Relaxed structures from a DFT study of Cu(acac)2 adsorbed on Al-terminated θ-CuAl2(001) precovered with 10.9 O per nm²

They can include metastable forms and reference structures, such as a clean host or a free molecule. Learned potentials proposed many of the starting structures, and made any amorphous part.

A slab (Al80C10Cu31H14O24), relaxed in rev-vdW-DF2 with the first 60 atoms held:
159
Lattice="13.5152 0 0 0 13.5152 0 0 0 25" pbc="T T F"
Al 2.275 0.068 6
Al 5.474 0.428 6
Al 13.447 2.275 6
Al 3.131 2.635 6
Al 7.681 2.771 6
Al 10.88 3.131 6
Al 5.338 4.978 6
Al 8.537 5.338 6
Al 13.087 5.474 6
Al 2.771 5.834 6
Al 10.744 7.681 6
Al 0.428 8.041 6
Al 4.978 8.177 6
Al 8.177 8.537 6
Al 2.635 10.384 6
Al 5.834 10.744 6
Al 10.384 10.88 6
Al 0.068 11.24 6
Al 8.041 13.087 6
Al 11.24 13.447 6
Cu 0 0 7.218
Cu 9.461 1.352 7.218
Cu 5.406 2.703 7.218
Cu 1.352 4.055 7.218
Cu 10.812 5.406 7.218
Cu 6.758 6.758 7.218
Cu 2.703 8.109 7.218
Cu 12.164 9.461 7.218
Cu 8.109 10.812 7.218
Cu 4.055 12.164 7.218
Al 3.987 0.924 8.435
Al 7.186 1.284 8.435
Al 11.736 1.419 8.435
Al 1.419 1.779 8.435
Al 9.393 3.627 8.435
Al 12.591 3.987 8.435
Al 3.627 4.122 8.435
Al 6.826 4.482 8.435
Al 1.284 6.33 8.435
Al 4.482 6.69 8.435
Al 9.033 6.826 8.435
Al 12.232 7.186 8.435
Al 6.69 9.033 8.435
Al 9.889 9.393 8.435
Al 0.924 9.529 8.435
Al 4.122 9.889 8.435
Al 12.096 11.736 8.435
Al 1.779 12.096 8.435
Al 6.33 12.232 8.435
Al 9.529 12.591 8.435
Cu 0 0 9.653
Cu 9.461 1.352 9.653
Cu 5.406 2.703 9.653
Cu 1.352 4.055 9.653
Cu 10.812 5.406 9.653
Cu 6.758 6.758 9.653
Cu 2.703 8.109 9.653
Cu 12.164 9.461 9.653
Cu 8.109 10.812 9.653
Cu 4.055 12.164 9.653
Al 8.536 4.844 10.67
Al 5.714 10.621 10.749
Al 11.216 13.189 10.688
Al 5.581 0.262 10.835
Al 3.148 2.498 10.82
Al 0.197 7.854 10.831
Al 0.004 2.308 10.877
Al 10.524 7.626 10.873
Al 2.569 10.486 10.926
Al 8.261 13.05 10.886
Al 10.798 3.098 11.036
Al 12.881 5.267 10.99
Al 2.679 6.024 10.995
Al 7.785 8.67 10.962
Al 10.193 10.572 10.973
Al 13.395 11.268 10.952
Al 2.214 13.415 10.951
Al 4.896 7.79 11.107
Al 7.665 2.265 11.248
Al 5.767 4.814 11.296
O 4.377 5.961 11.879
Cu 13.339 0.104 11.987
Cu 5.351 2.433 11.972
Cu 1.457 4.235 11.98
Cu 7.545 6.524 12.028
Cu 2.233 8.348 12.052
Cu 12.023 9.348 12.054
Cu 7.831 10.947 12.099
Cu 10.483 5.45 12.182
Cu 4.205 12.074 12.229
Cu 9.926 1.03 12.276
O 4.426 8.209 12.877
Al 0.62 9.765 13.407
Al 3.763 0.755 13.472
Al 1.153 2.306 13.454
Al 4.238 9.884 13.485
Al 9.109 12.505 13.489
Al 12.065 12.105 13.583
O 2.354 3.597 13.741
Al 6.896 8.503 13.713
Al 4.117 3.496 13.806
Al 12.213 4.445 13.771
Al 4.455 6.559 13.83
Al 12.371 7.603 13.814
Al 10.165 9.631 13.77
Al 11.674 1.724 13.975
Al 1.346 6.843 13.97
Al 9.436 7.045 13.984
Al 6.615 2.037 14.125
O 13.116 2.875 14.118
Al 9.291 4.176 14.059
Al 6.412 11.67 14.136
O 1.958 0.884 14.186
O 13.19 5.956 14.169
O 8.611 8.709 14.2
O 0.134 11.356 14.204
O 10.478 11.427 14.227
O 5.086 4.872 14.337
Al 6.88 5.365 14.273
O 5.918 9.91 14.278
O 7.572 3.587 14.363
O 6.127 7.066 14.523
O 0.383 8.335 14.522
Cu 3.53 12.098 14.545
O 12.552 0.15 14.632
O 4.725 1.951 14.585
O 10.806 3.38 14.59
O 2.901 6.563 14.619
O 10.863 8.017 14.62
Al 0.803 13.042 14.556
O 7.753 12.841 14.691
O 8.652 5.718 14.887
O 3.112 9.981 14.965
H 9.559 1.255 15.169
C 7.494 0.638 15.41
O 5.344 12.152 15.561
O 1.863 12.405 15.898
C 8.832 1.086 15.976
C 3.075 9.692 16.252
H 3.594 7.636 16.37
H 4.975 8.747 16.407
H 8.727 2.033 16.527
C 6.579 0.4 16.55
C 5.602 12.995 16.608
H 9.237 0.319 16.661
C 3.944 8.606 16.77
C 1.529 11.567 16.882
C 2.178 10.367 17.103
H 13.033 12.189 17.239
H 6.723 1.042 17.422
H 3.669 13.104 17.525
C 0.463 12.07 17.798
C 4.7 12.817 17.786
H 3.938 8.577 17.866
H 1.996 9.893 18.068
H 4.679 11.765 18.111
H 0.73 13.066 18.188
H 0.285 11.383 18.634
H 5.031 13.444 18.624

A slab (Al80C10Cu31H14O24, net moment 0.9 μB), relaxed in rev-vdW-DF2 with the first 60 atoms held:
159
Lattice="13.5152 0 0 0 13.5152 0 0 0 25" pbc="T T F"
Al 2.275 0.068 6
Al 5.474 0.428 6
Al 13.447 2.275 6
Al 3.131 2.635 6
Al 7.681 2.771 6
Al 10.88 3.131 6
Al 5.338 4.978 6
Al 8.537 5.338 6
Al 13.087 5.474 6
Al 2.771 5.834 6
Al 10.744 7.681 6
Al 0.428 8.041 6
Al 4.978 8.177 6
Al 8.177 8.537 6
Al 2.635 10.384 6
Al 5.834 10.744 6
Al 10.384 10.88 6
Al 0.068 11.24 6
Al 8.041 13.087 6
Al 11.24 13.447 6
Cu 0 0 7.218
Cu 9.461 1.352 7.218
Cu 5.406 2.703 7.218
Cu 1.352 4.055 7.218
Cu 10.812 5.406 7.218
Cu 6.758 6.758 7.218
Cu 2.703 8.109 7.218
Cu 12.164 9.461 7.218
Cu 8.109 10.812 7.218
Cu 4.055 12.164 7.218
Al 3.987 0.924 8.435
Al 7.186 1.284 8.435
Al 11.736 1.419 8.435
Al 1.419 1.779 8.435
Al 9.393 3.627 8.435
Al 12.591 3.987 8.435
Al 3.627 4.122 8.435
Al 6.826 4.482 8.435
Al 1.284 6.33 8.435
Al 4.482 6.69 8.435
Al 9.033 6.826 8.435
Al 12.232 7.186 8.435
Al 6.69 9.033 8.435
Al 9.889 9.393 8.435
Al 0.924 9.529 8.435
Al 4.122 9.889 8.435
Al 12.096 11.736 8.435
Al 1.779 12.096 8.435
Al 6.33 12.232 8.435
Al 9.529 12.591 8.435
Cu 0 0 9.653
Cu 9.461 1.352 9.653
Cu 5.406 2.703 9.653
Cu 1.352 4.055 9.653
Cu 10.812 5.406 9.653
Cu 6.758 6.758 9.653
Cu 2.703 8.109 9.653
Cu 12.164 9.461 9.653
Cu 8.109 10.812 9.653
Cu 4.055 12.164 9.653
Al 5.025 8.274 10.669
Al 0.154 11.204 10.74
Al 2.249 0.023 10.79
Al 5.591 0.371 10.793
Al 13.437 2.197 10.808
Al 3.142 2.574 10.794
Al 7.678 2.736 10.819
Al 5.793 10.804 10.843
Al 10.815 3.148 10.95
Al 8.557 5.342 10.923
Al 2.442 5.92 10.895
Al 10.862 7.65 10.909
Al 0.388 7.995 10.863
Al 8.238 8.538 10.852
Al 2.741 10.485 10.861
Al 10.279 10.723 10.918
Al 8.212 13.042 10.918
Al 11.218 13.373 10.882
Al 5.528 4.914 11.076
Al 13.028 5.235 11.053
O 3.955 5.564 11.829
Cu 2.742 8.344 12.041
Cu 7.963 10.797 12.033
Cu 9.477 1.371 12.082
Cu 5.37 2.572 12.136
Cu 1.386 3.816 12.125
Cu 6.834 6.83 12.061
Cu 12.17 9.596 12.071
Cu 13.394 13.311 12.11
Cu 10.756 5.457 12.154
Cu 4.083 12.271 12.162
Al 3.796 1.034 13.093
Al 1.858 12.559 13.349
Al 7.32 1.641 13.358
Al 0.821 1.772 13.373
Al 3.475 4.664 13.387
Al 6.281 12.06 13.359
Al 12.185 7.241 13.514
Al 6.742 9.255 13.603
Al 9.823 9.691 13.634
Al 6.63 4.795 13.738
Al 9.078 7.123 13.689
O 5.89 7.698 13.663
Al 11.755 12.183 13.729
Al 9.16 12.979 13.711
Al 9.246 4.203 13.802
Al 12.271 4.229 13.801
Al 11.119 1.796 13.91
O 3.373 8.616 13.884
O 12.578 10.638 14.05
O 2.237 0.801 14.079
O 12.84 2.466 14.147
O 7.666 3.284 14.141
O 0.257 8.116 14.133
O 10.039 11.407 14.134
O 2.672 6.105 14.243
O 10.671 8.041 14.152
Al 3.745 10.329 14.246
O 1.943 10.963 14.249
O 7.367 13.409 14.164
O 4.995 5.241 14.339
O 8.352 8.75 14.27
O 5.622 10.554 14.28
O 8.252 5.672 14.391
Al 4.334 7.084 14.374
O 10.848 0.136 14.511
O 13.022 5.74 14.487
O 10.671 3.473 14.59
Al 0.529 9.864 14.57
Al 1.067 6.617 14.754
O 4.392 7.547 16.164
O 3.734 10.206 16.152
O 0.707 9.688 16.368
H 6.946 6.49 16.453
O 1.32 6.953 16.518
Cu 2.533 8.595 16.458
H 5.259 12.373 16.679
H 11.803 10.898 16.781
C 5.419 7.911 16.918
C 4.77 10.319 16.981
C 13.234 9.368 17.232
H 13.305 4.86 17.313
C 6.362 6.829 17.327
C 5.58 9.237 17.331
C 0.301 6.938 17.426
C 5.006 11.693 17.513
C 12.367 10.508 17.648
H 5.8 5.955 17.692
C 13.073 8.074 17.726
H 6.406 9.442 18.012
H 12.982 11.341 18.027
H 4.083 12.085 17.97
C 0.078 5.613 18.069
H 7.066 7.169 18.097
H 5.821 11.722 18.247
H 11.647 10.21 18.421
H 1.008 5.251 18.538
H 12.281 7.941 18.465
H 12.803 5.659 18.829

A slab (Al80C10Cu31H14O24), relaxed in rev-vdW-DF2 with the first 60 atoms held:
159
Lattice="13.5152 0 0 0 13.5152 0 0 0 25" pbc="T T F"
Al 2.275 0.068 6
Al 5.474 0.428 6
Al 13.447 2.275 6
Al 3.131 2.635 6
Al 7.681 2.771 6
Al 10.88 3.131 6
Al 5.338 4.978 6
Al 8.537 5.338 6
Al 13.087 5.474 6
Al 2.771 5.834 6
Al 10.744 7.681 6
Al 0.428 8.041 6
Al 4.978 8.177 6
Al 8.177 8.537 6
Al 2.635 10.384 6
Al 5.834 10.744 6
Al 10.384 10.88 6
Al 0.068 11.24 6
Al 8.041 13.087 6
Al 11.24 13.447 6
Cu 0 0 7.218
Cu 9.461 1.352 7.218
Cu 5.406 2.703 7.218
Cu 1.352 4.055 7.218
Cu 10.812 5.406 7.218
Cu 6.758 6.758 7.218
Cu 2.703 8.109 7.218
Cu 12.164 9.461 7.218
Cu 8.109 10.812 7.218
Cu 4.055 12.164 7.218
Al 3.987 0.924 8.435
Al 7.186 1.284 8.435
Al 11.736 1.419 8.435
Al 1.419 1.779 8.435
Al 9.393 3.627 8.435
Al 12.591 3.987 8.435
Al 3.627 4.122 8.435
Al 6.826 4.482 8.435
Al 1.284 6.33 8.435
Al 4.482 6.69 8.435
Al 9.033 6.826 8.435
Al 12.232 7.186 8.435
Al 6.69 9.033 8.435
Al 9.889 9.393 8.435
Al 0.924 9.529 8.435
Al 4.122 9.889 8.435
Al 12.096 11.736 8.435
Al 1.779 12.096 8.435
Al 6.33 12.232 8.435
Al 9.529 12.591 8.435
Cu 0 0 9.653
Cu 9.461 1.352 9.653
Cu 5.406 2.703 9.653
Cu 1.352 4.055 9.653
Cu 10.812 5.406 9.653
Cu 6.758 6.758 9.653
Cu 2.703 8.109 9.653
Cu 12.164 9.461 9.653
Cu 8.109 10.812 9.653
Cu 4.055 12.164 9.653
Al 13.307 2.32 10.702
Al 3.119 2.452 10.681
Al 5.567 0.28 10.782
Al 8.573 5.216 10.81
Al 10.6 7.709 10.787
Al 0.29 7.912 10.803
Al 2.431 10.389 10.835
Al 2.205 13.419 10.848
Al 7.66 2.639 10.883
Al 7.947 8.672 10.921
Al 10.337 10.697 10.944
Al 5.813 10.776 10.925
Al 8.185 13.133 10.926
Al 11.162 13.38 10.87
Al 10.677 3.251 11.043
Al 12.96 5.345 10.956
Al 13.283 11.316 10.953
Al 5.556 4.898 11.061
Al 2.476 5.962 11.081
Al 4.989 8.141 11.114
Cu 13.404 0.164 11.956
Cu 1.241 3.929 11.985
O 3.944 5.276 11.953
Cu 7.056 6.691 12.008
Cu 12.116 9.295 12.026
Cu 5.441 2.422 12.08
Cu 2.337 8.252 12.099
Cu 9.511 1.375 12.154
Cu 10.703 5.659 12.165
Cu 8.184 11.056 12.162
Cu 3.806 11.969 12.162
Al 3.922 0.879 12.986
O 4.47 8.107 12.993
Al 3.97 3.968 13.309
Al 0.687 9.775 13.329
Al 4.45 9.892 13.524
Al 7.442 2.08 13.604
O 2.244 3.568 13.688
Al 12.415 4.563 13.726
Al 10.337 9.775 13.736
Al 11.403 2.03 13.793
Al 1.18 2.064 13.811
Al 7.029 8.392 13.817
Al 9.725 12.931 13.782
O 0.274 0.332 13.937
Al 9.421 4.464 13.917
Al 12.493 7.697 13.892
O 13.09 2.861 14.036
Al 9.677 7.183 14.005
Al 12.421 12.493 13.973
Al 1.472 6.97 14.122
O 8.768 8.767 14.082
O 0.418 11.397 14.108
Al 1.752 12.769 14.145
O 2.583 0.967 14.181
O 7.765 3.781 14.156
Al 6.932 5.475 14.214
O 13.327 6.058 14.249
O 6.163 9.91 14.209
O 10.854 11.459 14.235
O 5.109 4.975 14.3
Al 4.541 6.719 14.268
Al 7.025 11.593 14.257
Cu 4.409 12.334 14.352
O 11.244 0.349 14.454
O 10.882 3.66 14.535
O 0.491 8.457 14.582
O 11.02 8.191 14.714
O 8.736 5.918 14.805
O 2.947 6.638 14.932
O 6.216 7.135 14.873
O 8.215 13.012 14.851
O 3.404 9.94 15.048
C 7.738 0.862 15.295
H 9.769 1.686 15.639
O 5.864 12.032 15.635
O 2.157 12.4 15.861
C 6.583 0.726 16.208
C 8.836 1.485 16.169
C 3.329 9.732 16.324
C 5.818 13.165 16.441
H 5.222 8.753 16.519
H 8.481 2.444 16.575
H 3.802 7.719 16.794
C 1.747 11.601 16.809
H 6.428 1.581 16.87
H 9.067 0.81 17.012
C 4.221 8.726 16.97
H 13.224 12.17 17.037
C 2.368 10.4 17.11
H 3.84 12.943 17.279
C 4.883 13.044 17.602
C 0.625 12.125 17.652
H 0.841 13.153 17.979
H 4.293 8.893 18.052
H 2.139 9.951 18.077
H 5.138 12.149 18.193
H 4.967 0.41 18.251
H 0.422 11.488 18.521
